Relaxed point defects in Bi2Se2S (Pnma)

Each is one defect in a periodic cell, named by the atoms that it adds and removes. Nearby atoms may have rearranged, and its site needn't be the most stable one. Unless it was free, the lattice is the bulk crystal's, which may come from another functional.

Os in place of one Bi atom (Bi23OsS12Se24, charge -1), loosely relaxed in r2SCAN+rVV10:
60
Lattice="0 0 11.3778 11.6411 0 0 0 12.2486 0" pbc="T T T"
Bi 7.627 3.039 0.375
Bi 7.642 7.159 0.415
Bi 7.622 11.243 0.357
S 1.448 11.038 0.628
S 1.516 3.366 0.654
S 1.286 7.138 0.652
Os 1.337 1.181 1.022
Se 5.168 3.085 1.537
Se 5.164 11.232 1.53
Se 5.159 7.157 1.558
Bi 11.566 5.162 1.881
Bi 0.015 9.202 1.88
Se 8.413 1.011 2.221
Se 8.353 5.103 2.279
Se 8.356 9.198 2.274
Se 2.449 0.914 3.146
Se 2.479 5.073 3.362
Se 2.491 9.117 3.404
Bi 6.025 1.054 3.735
Bi 5.949 9.21 3.834
Bi 5.948 5.128 3.853
Se 10.913 3.033 4.14
Se 10.946 11.254 4.176
Se 10.962 7.131 4.254
Bi 1.782 2.974 5.095
S 7.203 3.09 5.097
S 7.17 7.189 5.094
S 7.198 11.269 5.098
Bi 1.77 11.104 5.245
Bi 1.859 7.082 5.268
Bi 9.772 1.003 6.133
Bi 9.799 5.061 6.052
Bi 9.752 9.264 6.096
S 4.365 0.993 6.266
S 4.406 5.077 6.321
S 4.408 9.187 6.327
Se 0.659 9.171 7.147
Se 0.626 1.037 7.223
Se 0.647 5.049 7.214
Bi 5.595 2.995 7.587
Bi 5.611 7.13 7.609
Bi 5.641 11.26 7.568
Se 9.071 7.161 7.943
Se 9.098 3.039 8.02
Se 9.15 11.259 8.06
Se 3.201 3.066 9.119
Se 3.164 7.162 9.111
Se 3.194 11.236 9.116
Bi 11.501 3.112 9.395
Bi 11.421 7.134 9.495
Bi 0.02 11.156 9.533
Se 6.594 1.028 9.773
Se 6.417 5.11 9.829
Se 6.381 9.181 9.851
S 10.201 5.135 10.758
S 10.241 9.201 10.764
Bi 3.789 1.014 11.023
Bi 3.904 5.115 10.967
Bi 3.86 9.209 11.002
S 11.042 1.023 11.185

Os in place of one Bi atom (Bi23OsS12Se24, charge +1, atomic moments summing to 1.7 μB), relaxed in r2SCAN+rVV10:
60
Lattice="0 0 11.3778 11.6411 0 0 0 12.2486 0" pbc="T T T"
Bi 7.66 3.09 0.435
Bi 7.684 7.185 0.41
Bi 7.68 11.284 0.433
S 1.437 7.074 0.602
S 1.39 2.839 0.734
S 1.365 11.349 0.728
Se 5.166 3.128 1.534
Se 5.21 7.18 1.532
Se 5.188 11.247 1.53
Os 0.486 0.995 1.817
Bi 0.076 9.195 1.906
Bi 0.125 5.038 1.965
Se 8.297 1.062 2.311
Se 8.422 5.125 2.269
Se 8.433 9.217 2.263
Se 2.56 1.002 3.259
Se 2.559 5.106 3.395
Se 2.535 9.108 3.369
Se 11.161 2.662 3.644
Se 11.116 11.558 3.585
Bi 5.934 1.071 3.771
Bi 6 5.139 3.825
Bi 5.989 9.248 3.834
Se 10.974 7.102 4.193
Bi 1.85 2.963 5.148
S 7.169 3.092 5.115
S 7.219 7.215 5.079
Bi 1.803 11.221 5.089
S 7.175 11.317 5.097
Bi 1.845 7.109 5.29
Bi 9.689 1 6.196
Bi 9.723 5.09 6.237
Bi 9.701 9.131 6.24
S 4.302 1.017 6.312
S 4.405 5.129 6.288
S 4.404 9.195 6.27
Se 0.592 0.983 7.125
Se 0.606 9.255 7.135
Se 0.614 4.979 7.166
Bi 5.656 7.162 7.543
Bi 5.573 11.257 7.547
Bi 5.55 3.056 7.556
Se 9.091 7.116 8.016
Se 9.067 2.964 8.071
Se 9.06 11.279 8.074
Se 3.141 3.108 9.145
Se 3.222 7.195 9.076
Se 3.158 11.244 9.132
Bi 11.559 2.982 9.625
Bi 0.081 7.102 9.602
Bi 11.579 11.256 9.607
Se 6.402 1.046 9.837
Se 6.426 5.127 9.817
Se 6.417 9.224 9.84
S 10.346 5.082 10.733
S 10.359 9.152 10.701
Bi 3.926 1.043 10.977
Bi 3.943 5.181 10.969
Bi 3.934 9.209 10.986
S 10.514 1.001 11.338

Os in place of one Bi atom (Bi23OsS12Se24, charge +3), loosely relaxed in r2SCAN+rVV10:
60
Lattice="0 0 11.3778 11.6411 0 0 0 12.2486 0" pbc="T T T"
S 10.764 2.098 0.294
Bi 7.746 11.035 0.314
Bi 7.751 2.924 0.44
Bi 7.805 6.987 0.38
S 1.424 7.297 0.641
S 0.745 11.657 0.774
S 0.934 2.779 0.924
Se 5.296 7.03 1.517
Se 5.287 2.881 1.614
Se 5.316 11.144 1.564
Bi 11.599 9.349 1.793
Bi 11.595 5.278 1.926
Se 8.84 0.793 2.141
Os 11.522 1.077 2.243
Se 8.461 9.059 2.218
Se 8.457 4.971 2.254
Se 2.258 1.073 3.159
Se 2.551 5.156 3.266
Se 2.552 9.319 3.27
Bi 5.959 4.984 3.847
Bi 6.018 9.124 3.828
Bi 5.994 0.924 4.022
Se 11.006 2.969 3.978
Se 11.04 11.521 3.989
Se 10.999 7.246 4.212
S 7.238 7.033 5.039
S 7.244 2.975 5.146
Bi 1.882 3.118 5.091
Bi 1.976 7.286 5.069
Bi 1.897 11.308 5.132
S 7.246 11.132 5.167
Bi 9.677 5.301 6.022
Bi 9.718 1.131 6.085
S 4.325 0.889 6.17
S 4.407 4.97 6.275
S 4.431 8.994 6.276
Bi 9.689 9.268 6.259
Se 0.625 5.157 7.008
Se 0.638 9.371 7.11
Se 0.612 1.11 7.182
Bi 5.705 7.012 7.535
Bi 5.528 2.955 7.631
Bi 5.525 11.086 7.664
Se 9.106 3.148 7.977
Se 9.141 7.199 7.972
Se 9.072 11.387 8.082
Bi 0.028 3.31 8.937
Se 3.308 6.989 9.138
Se 3.167 2.933 9.228
Se 3.121 11.102 9.219
Bi 11.599 11.221 9.344
Bi 0.098 7.234 9.615
Se 6.324 0.864 9.846
Se 6.474 4.92 9.821
Se 6.444 9.065 9.774
S 10.326 9.21 10.641
S 10.418 5.297 10.702
Bi 4.041 5.005 11.037
Bi 3.993 8.982 11.027
Bi 3.889 0.842 11.117

Os in place of one Bi atom (Bi23OsS12Se24, charge -3), loosely relaxed in r2SCAN+rVV10:
60
Lattice="0 0 11.3778 11.6411 0 0 0 12.2486 0" pbc="T T T"
Bi 7.614 11.286 0.338
Bi 7.607 3.033 0.36
Bi 7.645 7.157 0.426
S 1.438 3.327 0.623
S 1.315 7.122 0.618
S 1.391 10.965 0.646
Os 1.334 1.022 1.033
Se 5.146 3.102 1.541
Se 5.159 11.217 1.524
Se 5.163 7.155 1.576
Bi 0.007 5.12 1.883
Bi 11.609 9.128 1.862
Se 8.355 1.024 2.218
Se 8.346 5.094 2.285
Se 8.341 9.206 2.273
Se 2.607 1.021 3.148
Se 2.515 5.142 3.421
Se 2.488 9.142 3.374
Bi 5.897 1.06 3.758
Bi 5.936 5.131 3.844
Bi 5.929 9.215 3.841
Se 10.967 3.011 4.115
Se 10.948 11.267 4.124
Se 11 7.146 4.271
Bi 1.834 3.009 5.123
S 7.167 3.073 5.097
S 7.163 7.193 5.091
Bi 1.816 11.262 5.086
S 7.162 11.278 5.101
Bi 1.883 7.144 5.324
Bi 9.819 5.028 6.025
Bi 9.79 9.258 6.065
Bi 9.783 1.02 6.176
S 4.38 0.996 6.313
S 4.43 5.072 6.347
S 4.418 9.177 6.342
Se 0.661 5.081 7.15
Se 0.645 1.023 7.215
Se 0.633 9.2 7.175
Bi 5.643 3.001 7.628
Bi 5.622 7.128 7.623
Bi 5.671 11.247 7.595
Se 9.054 7.132 7.912
Se 9.141 3.057 8.023
Se 9.136 11.244 8.038
Se 3.19 3.087 9.115
Se 3.158 7.155 9.104
Se 3.19 11.21 9.126
Bi 11.401 7.129 9.443
Bi 11.622 3.134 9.515
Bi 0.034 11.158 9.505
Se 6.661 1.025 9.748
Se 6.37 5.113 9.86
Se 6.366 9.17 9.87
S 10.22 9.163 10.741
S 10.189 5.128 10.774
Bi 3.816 5.089 11.001
Bi 3.813 9.207 11.011
Bi 3.652 1.013 11.101
S 11.051 1.009 11.086

Os in place of one Bi atom (Bi23OsS12Se24, charge -2, atomic moments summing to 0.8 μB), relaxed in r2SCAN+rVV10:
60
Lattice="0 0 11.3778 11.6411 0 0 0 12.2486 0" pbc="T T T"
Bi 7.615 11.269 0.349
Bi 7.613 3.031 0.367
Bi 7.643 7.156 0.427
S 1.298 7.124 0.632
S 1.411 10.993 0.646
S 1.468 3.334 0.653
Os 1.315 1.088 1.035
Se 5.155 3.091 1.539
Se 5.16 11.224 1.528
Se 5.161 7.154 1.572
Bi 11.609 5.135 1.885
Bi 11.62 9.156 1.868
Se 8.382 1.018 2.223
Se 8.353 5.094 2.285
Se 8.345 9.202 2.276
Se 2.587 0.992 3.161
Se 2.497 5.122 3.395
Se 2.484 9.128 3.378
Bi 5.956 1.053 3.752
Bi 5.936 9.213 3.845
Bi 5.946 5.127 3.852
Se 10.946 3.017 4.13
Se 10.939 11.271 4.131
Se 10.985 7.138 4.262
Bi 1.817 3.004 5.107
S 7.186 3.079 5.104
S 7.168 7.192 5.091
Bi 1.789 11.197 5.135
S 7.178 11.275 5.104
Bi 1.879 7.117 5.3
Bi 9.814 5.045 6.041
Bi 9.779 9.258 6.063
Bi 9.779 1.015 6.154
S 4.375 0.992 6.303
S 4.419 5.073 6.339
S 4.406 9.18 6.335
Se 0.65 9.201 7.136
Se 0.64 1.029 7.216
Se 0.659 5.073 7.181
Bi 5.619 2.995 7.62
Bi 5.614 7.13 7.616
Bi 5.645 11.253 7.593
Se 9.066 7.151 7.921
Se 9.131 3.047 8.026
Se 9.153 11.25 8.044
Se 3.193 3.073 9.126
Se 3.161 7.159 9.11
Se 3.189 11.218 9.128
Bi 11.569 3.123 9.45
Bi 11.411 7.138 9.466
Bi 0.019 11.158 9.492
Se 6.626 1.023 9.758
Se 6.39 5.111 9.847
Se 6.372 9.172 9.866
S 10.228 9.188 10.747
S 10.202 5.132 10.763
Bi 3.86 5.1 10.988
Bi 3.836 9.203 11.015
Bi 3.7 1.009 11.078
S 11.035 1.01 11.097

Os in place of one Bi atom (Bi23OsS12Se24, atomic moments summing to 0.9 μB), loosely relaxed in r2SCAN+rVV10:
60
Lattice="0 0 11.3778 11.6411 0 0 0 12.2486 0" pbc="T T T"
S 10.523 0.999 0.016
Bi 7.669 3.077 0.436
Bi 7.685 7.177 0.409
Bi 7.691 11.289 0.434
S 1.447 7.056 0.58
S 1.392 2.861 0.73
S 1.378 11.353 0.71
Se 5.168 3.118 1.524
Se 5.207 7.174 1.52
Se 5.187 11.238 1.52
Os 0.5 0.991 1.821
Bi 0.125 5.026 1.943
Bi 0.117 9.22 1.936
Se 8.281 1.053 2.324
Se 8.412 5.118 2.273
Se 8.427 9.213 2.262
Se 2.565 0.987 3.272
Se 2.549 5.121 3.397
Se 2.554 9.11 3.375
Se 11.176 2.657 3.635
Se 11.159 11.556 3.597
Bi 5.894 1.065 3.765
Bi 5.978 5.138 3.82
Bi 5.982 9.241 3.825
Se 10.965 7.137 4.191
Bi 1.857 2.962 5.142
S 7.147 3.089 5.093
S 7.21 7.201 5.068
Bi 1.85 11.249 5.122
S 7.161 11.31 5.083
Bi 1.825 7.113 5.309
Bi 9.701 0.997 6.193
Bi 9.721 5.077 6.222
Bi 9.72 9.136 6.236
S 4.325 1.014 6.326
S 4.413 5.117 6.295
S 4.42 9.183 6.281
Se 0.599 0.987 7.116
Se 0.614 4.994 7.119
Se 0.601 9.244 7.157
Bi 5.666 7.152 7.549
Bi 5.583 3.053 7.561
Bi 5.602 11.248 7.552
Se 9.085 7.105 8.002
Se 9.051 2.963 8.053
Se 9.051 11.29 8.07
Se 3.149 3.101 9.132
Se 3.23 7.183 9.071
Se 3.167 11.243 9.124
Bi 0.073 7.101 9.59
Bi 11.576 2.962 9.719
Bi 11.588 11.264 9.657
Se 6.42 5.115 9.832
Se 6.414 9.216 9.846
Se 6.391 1.039 9.852
S 10.326 5.088 10.732
S 10.363 9.145 10.701
Bi 3.904 1.048 10.988
Bi 3.92 5.163 10.974
Bi 3.92 9.209 10.984

Os in place of one Bi atom (Bi23OsS12Se24, charge +2, atomic moments summing to 2.5 μB), loosely relaxed in r2SCAN+rVV10:
60
Lattice="0 0 11.3778 11.6411 0 0 0 12.2486 0" pbc="T T T"
Bi 7.665 3.079 0.433
Bi 7.686 7.17 0.408
Bi 7.671 11.262 0.43
S 1.431 7.094 0.628
S 1.396 2.848 0.752
S 1.341 11.367 0.761
Se 5.181 3.111 1.545
Se 5.219 7.17 1.545
Se 5.185 11.236 1.542
Os 0.514 0.985 1.854
Bi 0.104 5.057 1.934
Bi 0.037 9.16 1.952
Se 8.316 1.042 2.304
Se 8.436 5.114 2.265
Se 8.434 9.208 2.263
Se 2.583 0.989 3.251
Se 2.557 5.109 3.378
Se 2.532 9.123 3.361
Se 11.122 2.667 3.624
Se 11.107 11.554 3.61
Bi 5.974 1.058 3.785
Bi 6.016 5.125 3.835
Bi 5.995 9.235 3.847
Se 10.979 7.113 4.181
Bi 1.819 3.003 5.126
S 7.193 3.081 5.129
S 7.221 7.203 5.094
Bi 1.793 11.198 5.112
S 7.188 11.3 5.127
Bi 1.865 7.111 5.262
Bi 9.682 1.012 6.199
Bi 9.717 5.092 6.245
Bi 9.685 9.136 6.236
S 4.288 1.017 6.308
S 4.397 5.106 6.281
S 4.385 9.181 6.267
Se 0.593 0.993 7.119
Se 0.634 4.965 7.129
Se 0.603 9.282 7.121
Bi 5.637 7.148 7.547
Bi 5.548 3.044 7.555
Bi 5.534 11.25 7.551
Se 9.118 7.12 8.022
Se 9.08 2.979 8.083
Se 9.067 11.281 8.079
Se 3.217 7.175 9.091
Se 3.142 3.1 9.155
Se 3.135 11.232 9.157
Bi 11.585 3.007 9.597
Bi 0.095 7.137 9.625
Bi 11.56 11.282 9.557
Se 6.414 1.032 9.826
Se 6.43 5.117 9.819
Se 6.422 9.209 9.833
S 10.366 5.102 10.721
S 10.373 9.175 10.709
Bi 3.949 1.039 10.973
Bi 3.96 5.16 10.984
Bi 3.953 9.18 10.994
S 10.546 1.013 11.319

Os in place of one Bi atom (Bi23OsS12Se24, charge +3), loosely relaxed in HSE06:
60
Lattice="0 0 11.3778 11.6411 0 0 0 12.2486 0" pbc="T T T"
S 10.775 2.084 0.288
Bi 7.72 11.051 0.338
Bi 7.741 2.925 0.445
Bi 7.757 6.99 0.381
S 1.395 7.291 0.658
S 0.702 11.638 0.772
S 0.905 2.776 0.935
Se 5.291 7.031 1.514
Se 5.307 2.882 1.6
Se 5.319 11.14 1.561
Bi 11.609 9.361 1.794
Bi 11.615 5.28 1.93
Se 8.818 0.808 2.133
Se 8.439 4.987 2.234
Se 8.435 9.055 2.195
Os 11.486 1.078 2.253
Se 2.214 1.061 3.158
Se 2.52 5.161 3.277
Se 2.515 9.311 3.28
Bi 6.021 4.985 3.844
Bi 6.072 9.127 3.826
Bi 6.037 0.93 4.045
Se 10.993 2.957 3.979
Se 11.03 11.533 3.997
Se 10.998 7.233 4.228
S 7.231 7.039 5.043
Bi 1.949 7.279 5.045
S 7.244 2.984 5.14
Bi 1.85 3.096 5.058
Bi 1.867 11.316 5.107
S 7.243 11.13 5.165
Bi 9.702 5.317 6.035
Bi 9.748 1.135 6.106
S 4.366 0.89 6.171
S 4.422 4.972 6.269
S 4.442 8.999 6.275
Bi 9.715 9.273 6.269
Se 0.618 5.151 7.007
Se 0.639 9.372 7.114
Se 0.614 1.114 7.174
Bi 5.653 7.014 7.534
Bi 5.488 2.968 7.64
Bi 5.492 11.075 7.666
Se 9.113 3.158 7.953
Se 9.167 7.207 7.962
Se 9.099 11.371 8.066
Bi 0.006 3.32 8.917
Se 3.186 2.938 9.24
Se 3.324 6.996 9.175
Se 3.152 11.104 9.235
Bi 11.606 11.168 9.32
Bi 0.076 7.226 9.637
Se 6.343 0.867 9.849
Se 6.477 4.923 9.823
Se 6.44 9.071 9.783
S 10.336 9.212 10.637
S 10.437 5.282 10.7
Bi 4.083 5.005 11.03
Bi 4.034 8.986 11.029
Bi 3.954 0.848 11.105

Os in place of one Bi atom (Bi23OsS12Se24, charge +2, atomic moments summing to 0.9 μB), loosely relaxed in HSE06:
60
Lattice="0 0 11.3778 11.6411 0 0 0 12.2486 0" pbc="T T T"
Bi 7.638 3.079 0.437
Bi 7.656 7.161 0.411
Bi 7.665 11.255 0.432
S 1.388 7.064 0.637
S 1.412 2.895 0.728
S 1.316 11.361 0.766
Se 5.215 11.228 1.549
Se 5.187 3.109 1.552
Se 5.225 7.164 1.554
Os 0.602 1.068 1.693
Bi 0.122 5.111 1.999
Bi 0.02 9.158 1.982
Se 8.418 9.196 2.244
Se 8.324 1.043 2.267
Se 8.405 5.113 2.252
Se 2.609 1.009 3.233
Se 2.532 5.102 3.399
Se 2.498 9.109 3.366
Se 11.22 2.569 3.527
Se 11.176 11.623 3.496
Bi 6.02 1.057 3.782
Bi 6.058 5.119 3.836
Bi 6.043 9.23 3.861
Se 10.984 7.104 4.152
Bi 1.796 11.246 5.032
Bi 1.837 2.948 5.097
S 7.175 3.082 5.141
S 7.2 7.193 5.106
S 7.174 11.293 5.134
Bi 1.834 7.124 5.271
Bi 9.713 0.998 6.226
S 4.286 1.005 6.318
S 4.384 5.104 6.292
Bi 9.705 5.132 6.289
Bi 9.69 9.139 6.297
S 4.385 9.167 6.268
Se 0.591 0.994 7.134
Se 0.595 4.987 7.135
Se 0.589 9.265 7.106
Bi 5.468 3.044 7.575
Bi 5.582 7.138 7.554
Bi 5.478 11.237 7.558
Se 9.068 2.984 8.059
Se 9.092 7.131 8.051
Se 9.083 11.285 8.083
Se 3.223 7.178 9.139
Se 3.15 3.083 9.225
Se 3.159 11.229 9.22
Bi 11.488 3.034 9.552
Bi 0.059 7.119 9.642
Bi 11.554 11.261 9.576
Se 6.433 1.024 9.828
Se 6.426 5.116 9.825
Se 6.42 9.201 9.845
S 10.337 5.105 10.738
S 10.379 9.176 10.712
Bi 4.022 1.02 11.004
Bi 3.996 5.168 10.991
Bi 3.999 9.172 11.015
S 10.567 1.031 11.248

Os in place of one Bi atom (Bi23OsS12Se24, charge +1, atomic moments summing to 1.8 μB), loosely relaxed in HSE06:
60
Lattice="0 0 11.3778 11.6411 0 0 0 12.2486 0" pbc="T T T"
Bi 7.627 3.088 0.431
Bi 7.65 7.187 0.408
Bi 7.647 11.281 0.429
S 1.408 7.081 0.611
S 1.366 2.826 0.741
S 1.349 11.348 0.728
Se 5.171 3.122 1.532
Se 5.212 7.18 1.531
Se 5.19 11.249 1.529
Os 0.47 0.996 1.832
Bi 0.119 9.207 1.908
Bi 0.163 5.032 1.978
Se 8.403 5.128 2.236
Se 8.411 9.217 2.234
Se 8.295 1.06 2.28
Se 2.54 1.006 3.259
Se 2.544 5.105 3.413
Se 2.516 9.111 3.385
Se 11.163 2.664 3.647
Se 11.123 11.557 3.596
Bi 5.979 1.073 3.771
Bi 6.049 5.141 3.82
Bi 6.039 9.25 3.828
Se 10.978 7.095 4.183
Bi 1.818 2.952 5.134
S 7.157 3.093 5.111
S 7.202 7.215 5.079
Bi 1.778 11.232 5.073
S 7.16 11.318 5.096
Bi 1.814 7.11 5.278
Bi 9.715 0.999 6.214
Bi 9.754 5.111 6.247
S 4.31 1.016 6.315
S 4.411 5.121 6.286
Bi 9.732 9.122 6.259
S 4.41 9.189 6.268
Se 0.599 0.986 7.115
Se 0.614 9.256 7.127
Se 0.621 4.987 7.163
Bi 5.603 7.156 7.542
Bi 5.527 11.25 7.548
Bi 5.509 3.055 7.56
Se 9.108 7.118 8.007
Se 9.09 2.977 8.052
Se 9.086 11.267 8.055
Se 3.239 7.19 9.113
Se 3.167 3.102 9.176
Se 3.182 11.242 9.163
Bi 11.528 2.992 9.623
Bi 0.058 7.108 9.62
Bi 11.559 11.254 9.628
Se 6.398 1.043 9.84
Se 6.424 5.129 9.823
Se 6.414 9.221 9.844
S 10.356 5.085 10.724
S 10.363 9.161 10.696
Bi 3.956 1.041 10.982
Bi 3.984 5.175 10.969
Bi 3.974 9.208 10.987
S 10.516 0.996 11.296

Os in place of one Bi atom (Bi23OsS12Se24, atomic moments summing to 0.9 μB), relaxed in HSE06:
60
Lattice="0 0 11.3778 11.6411 0 0 0 12.2486 0" pbc="T T T"
Bi 7.634 3.077 0.437
Bi 7.65 7.179 0.409
Bi 7.654 11.287 0.434
S 1.422 7.059 0.587
S 1.376 2.859 0.726
S 1.361 11.356 0.705
Se 5.168 3.112 1.521
Se 5.206 7.174 1.52
Se 5.185 11.241 1.516
Os 0.485 0.988 1.837
Bi 0.169 5.013 1.949
Bi 0.168 9.236 1.947
Se 8.389 5.123 2.243
Se 8.403 9.213 2.236
Se 8.274 1.053 2.295
Se 2.546 0.992 3.272
Se 2.536 5.118 3.41
Se 2.545 9.114 3.391
Se 11.171 2.661 3.641
Se 11.164 11.55 3.611
Bi 5.934 1.066 3.764
Bi 6.023 5.141 3.816
Bi 6.027 9.242 3.821
Se 10.97 7.135 4.183
Bi 1.82 2.95 5.119
S 7.133 3.089 5.085
S 7.196 7.203 5.064
Bi 1.822 11.264 5.099
S 7.143 11.311 5.08
Bi 1.791 7.111 5.295
Bi 9.726 0.998 6.215
Bi 9.756 5.093 6.239
S 4.333 1.01 6.33
S 4.419 5.113 6.294
Bi 9.754 9.122 6.255
S 4.428 9.179 6.283
Se 0.608 0.987 7.102
Se 0.625 5.008 7.123
Se 0.612 9.235 7.158
Bi 5.618 7.147 7.547
Bi 5.544 3.053 7.559
Bi 5.558 11.242 7.553
Se 9.08 2.979 8.031
Se 9.099 7.106 7.992
Se 9.075 11.274 8.048
Se 3.248 7.179 9.104
Se 3.18 3.098 9.157
Se 3.195 11.239 9.152
Bi 0.049 7.107 9.612
Bi 11.557 2.967 9.739
Bi 11.564 11.259 9.671
Se 6.416 5.118 9.837
Se 6.387 1.039 9.854
Se 6.41 9.213 9.85
S 10.332 5.087 10.726
S 10.364 9.157 10.7
Bi 3.931 1.047 10.987
Bi 3.959 5.16 10.972
Bi 3.96 9.207 10.982
S 10.523 0.999 11.354

Os in place of one Bi atom (Bi23OsS12Se24, charge -1), relaxed in HSE06:
60
Lattice="0 0 11.3778 11.6411 0 0 0 12.2486 0" pbc="T T T"
Bi 7.576 11.248 0.348
Bi 7.581 3.033 0.363
Bi 7.62 7.157 0.426
S 1.526 3.368 0.624
S 1.448 11.036 0.612
S 1.278 7.14 0.666
Os 1.329 1.188 1
Se 5.158 3.083 1.535
Se 5.155 11.232 1.531
Se 5.166 7.16 1.55
Bi 11.62 5.155 1.871
Bi 0.057 9.206 1.871
Se 8.38 1.014 2.196
Se 8.343 9.201 2.247
Se 8.34 5.104 2.25
Se 2.393 0.92 3.134
Se 2.457 5.08 3.379
Se 2.471 9.109 3.427
Bi 6.069 1.056 3.732
Bi 6.002 5.127 3.843
Bi 6.005 9.213 3.828
Se 10.893 3.052 4.164
Se 10.933 11.234 4.205
Se 10.96 7.129 4.277
Bi 1.753 2.966 5.064
S 7.194 3.089 5.085
S 7.168 7.188 5.09
S 7.188 11.274 5.093
Bi 1.739 11.094 5.238
Bi 1.827 7.075 5.264
Bi 9.827 5.061 6.066
Bi 9.782 9.269 6.126
Bi 9.8 0.996 6.158
S 4.38 0.991 6.279
S 4.425 5.073 6.326
S 4.422 9.185 6.333
Se 0.631 1.044 7.22
Se 0.644 5.043 7.216
Se 0.663 9.18 7.151
Bi 5.559 2.991 7.598
Bi 5.574 7.127 7.605
Bi 5.599 11.257 7.573
Se 9.1 7.163 7.936
Se 9.099 3.035 8.011
Se 9.159 11.26 8.061
Se 3.22 3.066 9.15
Se 3.193 7.159 9.136
Se 3.213 11.235 9.142
Bi 11.486 3.122 9.375
Bi 11.395 7.136 9.499
Bi 0.01 11.153 9.537
Se 6.57 1.029 9.793
Se 6.414 5.113 9.837
Se 6.375 9.183 9.858
S 10.217 5.134 10.749
S 10.255 9.208 10.757
Bi 3.801 1.012 11.034
Bi 3.945 5.114 10.97
Bi 3.901 9.211 10.996
S 11.056 1.023 11.144

Os in place of one Bi atom (Bi23OsS12Se24, charge -2, atomic moments summing to 0.9 μB), relaxed in HSE06:
60
Lattice="0 0 11.3778 11.6411 0 0 0 12.2486 0" pbc="T T T"
Bi 7.562 11.278 0.337
Bi 7.562 3.02 0.353
Bi 7.619 7.156 0.443
S 1.475 3.336 0.633
S 1.288 7.125 0.645
S 1.41 10.986 0.623
Os 1.304 1.086 1.024
Se 5.142 3.086 1.538
Se 5.146 11.228 1.534
Se 5.165 7.153 1.566
Bi 0.013 5.127 1.874
Bi 0.022 9.16 1.859
Se 8.345 1.019 2.197
Se 8.332 9.206 2.249
Se 8.338 5.094 2.256
Se 2.577 1.001 3.165
Se 2.472 5.122 3.408
Se 2.465 9.127 3.396
Bi 6.006 1.057 3.752
Bi 6 5.126 3.843
Bi 5.992 9.216 3.839
Se 10.938 3.034 4.154
Se 10.935 11.253 4.156
Se 10.979 7.138 4.279
Bi 1.796 2.994 5.079
S 7.176 3.08 5.096
S 7.164 7.19 5.089
Bi 1.771 11.201 5.114
S 7.166 11.28 5.1
Bi 1.839 7.115 5.294
Bi 9.848 5.049 6.059
Bi 9.813 9.259 6.086
Bi 9.812 1.011 6.175
S 4.391 0.99 6.317
S 4.436 5.07 6.345
S 4.422 9.178 6.341
Se 0.657 9.209 7.136
Se 0.647 1.032 7.214
Se 0.663 5.075 7.182
Bi 5.576 2.988 7.639
Bi 5.573 7.127 7.615
Bi 5.595 11.254 7.61
Se 9.093 7.155 7.91
Se 9.142 3.043 8.014
Se 9.166 11.252 8.039
Se 3.188 7.156 9.139
Se 3.207 3.071 9.159
Se 3.203 11.216 9.159
Bi 11.554 3.129 9.432
Bi 11.384 7.14 9.466
Bi 0.001 11.155 9.486
Se 6.623 1.024 9.768
Se 6.382 5.113 9.857
Se 6.364 9.173 9.875
S 10.218 5.131 10.748
S 10.239 9.192 10.739
S 11.049 1.015 11.042
Bi 3.897 5.094 10.988
Bi 3.878 9.206 11.009
Bi 3.681 1.005 11.109

Os in place of one Bi atom (Bi23OsS12Se24, charge -3), relaxed in HSE06:
60
Lattice="0 0 11.3778 11.6411 0 0 0 12.2486 0" pbc="T T T"
Bi 7.552 3.02 0.347
Bi 7.556 11.297 0.327
Bi 7.617 7.159 0.447
S 1.436 3.334 0.594
S 1.306 7.119 0.628
S 1.385 10.954 0.606
Os 1.328 1.019 1.013
Se 5.131 3.096 1.545
Se 5.144 11.223 1.53
Se 5.166 7.155 1.572
Bi 0.057 5.116 1.875
Bi 0.02 9.13 1.851
Se 8.314 1.024 2.197
Se 8.336 5.095 2.258
Se 8.33 9.208 2.251
Se 2.578 1.02 3.159
Se 2.491 5.142 3.432
Se 2.47 9.141 3.386
Bi 5.95 1.059 3.759
Bi 5.993 5.131 3.829
Bi 5.984 9.217 3.832
Se 10.96 3.028 4.144
Se 10.948 11.248 4.149
Se 10.992 7.146 4.287
Bi 1.809 3.006 5.1
S 7.157 3.074 5.088
S 7.161 7.192 5.085
Bi 1.803 11.268 5.065
S 7.149 11.285 5.097
Bi 1.84 7.145 5.318
Bi 9.855 5.031 6.051
Bi 9.832 9.259 6.087
Bi 9.814 1.015 6.199
S 4.396 0.995 6.329
S 4.449 5.072 6.348
S 4.431 9.172 6.348
Se 0.654 1.023 7.21
Se 0.67 5.081 7.153
Se 0.644 9.197 7.177
Bi 5.596 3 7.648
Bi 5.579 7.127 7.623
Bi 5.609 11.248 7.616
Se 9.076 7.137 7.897
Se 9.157 3.052 8.014
Se 9.152 11.244 8.031
Se 3.203 3.098 9.143
Se 3.187 7.154 9.134
Se 3.205 11.2 9.154
Bi 11.367 7.134 9.44
Bi 11.611 3.14 9.511
Bi 0.016 11.151 9.499
Se 6.686 1.026 9.748
Se 6.36 5.113 9.87
Se 6.355 9.172 9.879
S 10.231 9.165 10.734
S 10.204 5.128 10.76
S 11.068 1.012 11.033
Bi 3.857 5.084 10.999
Bi 3.854 9.212 11.008
Bi 3.622 1.014 11.136
